Relaxed structures: Pm-3m BaZrO3(110) on Fd-3m Ge(110)

1 cell of BaZrO3(110) on 1 of Ge(110), with [001] along [1-10]; the film is strained by −4.6% and −4.6% in the plane and +3.2% along its normal. The learned potential PET-MAD placed the film on the substrate, for up to three pairs of terminations. DFT then relaxed up to 6 Å on each side of the interface, with the rest of the substrate held and the rest of the film rigid, and the same atoms of each slab alone.

The interface (7 Ba, 22 Ge, 2 H, 21 O and 7 Zr atoms), relaxed in r2SCAN+rVV10:
59
Lattice="4.0008 0 0 0 5.658 0 0 0 57.6" pbc="T T F"
H 0.011 1.942 7.083
H 2.002 5.136 7.079
Ge 0.004 2.852 8.325
Ge 2.004 4.229 8.324
Ge 2.004 0.001 10.296
Ge 0.004 1.418 10.296
Ge 0.002 2.829 12.298
Ge 2.003 4.246 12.298
Ge 2 0 14.299
Ge 0 1.415 14.299
Ge 0 2.829 16.299
Ge 2 4.244 16.299
Ge 2 0 18.3
Ge 0 1.415 18.3
Ge 0 2.829 20.3
Ge 2 4.244 20.3
Ge 2 0 22.3
Ge 0 1.415 22.3
Ge 0.027 2.826 24.308
Ge 2.027 4.238 24.295
Ge 2.059 0.015 26.276
Ge 0.05 1.42 26.317
Ge 1.968 4.131 28.171
Ge 0.092 2.612 28.445
O 1.595 5.148 29.722
Zr 1.365 1.04 30.991
O 3.362 1.123 31.325
Ba 3.411 3.966 31.256
O 1.401 2.595 32.498
O 1.348 5.415 32.621
Ba 3.375 1.112 34.076
Zr 1.384 3.931 34.12
O 3.383 3.944 34.12
O 1.381 2.525 35.636
O 1.383 5.351 35.639
Zr 1.382 1.109 37.167
O 3.382 1.108 37.167
Ba 3.382 3.938 37.168
O 1.383 2.522 38.7
O 1.381 5.354 38.697
Ba 3.382 1.109 40.229
Zr 1.382 3.938 40.229
O 3.382 3.937 40.229
O 1.381 2.525 41.759
O 1.383 5.351 41.762
Zr 1.382 1.109 43.29
O 3.382 1.108 43.291
Ba 3.382 3.938 43.291
O 1.383 2.522 44.823
O 1.381 5.354 44.82
Ba 3.383 1.1 46.305
Zr 1.382 3.899 46.368
O 3.383 3.998 46.382
O 1.385 5.468 47.797
O 1.381 2.534 47.914
Ba 3.382 3.898 49.382
Zr 1.383 0.909 49.457
O 3.384 1.353 49.734
O 1.382 4.959 50.508

The strained slab of Pm-3m BaZrO3(110) alone (7 Ba, 21 O and 7 Zr atoms), relaxed in r2SCAN+rVV10:
35
Lattice="4.0008 0 0 0 5.658 0 0 0 33.6" pbc="T T F"
O 1.499 4.974 6.525
O 3.5 1.363 7.294
Zr 1.499 0.923 7.57
Ba 3.5 3.905 7.632
O 1.499 2.529 9.115
O 1.499 5.466 9.231
Ba 3.499 1.102 10.714
Zr 1.499 3.903 10.658
O 3.499 3.996 10.659
O 1.498 2.525 12.207
O 1.5 5.351 12.21
Zr 1.499 1.11 13.738
O 3.499 1.109 13.739
Ba 3.499 3.938 13.739
O 1.5 2.522 15.271
O 1.498 5.354 15.268
Ba 3.499 1.109 16.8
Zr 1.499 3.939 16.8
O 3.499 3.938 16.8
O 1.498 2.525 18.33
O 1.5 5.351 18.333
Zr 1.499 1.11 19.861
O 3.499 1.109 19.861
Ba 3.499 3.938 19.862
O 1.5 2.522 21.394
O 1.498 5.354 21.391
Ba 3.5 1.101 22.876
Zr 1.499 3.899 22.939
O 3.5 3.999 22.953
O 1.502 5.469 24.368
O 1.497 2.534 24.485
Zr 1.5 0.909 26.028
Ba 3.499 3.898 25.953
O 3.501 1.354 26.305
O 1.499 4.96 27.079
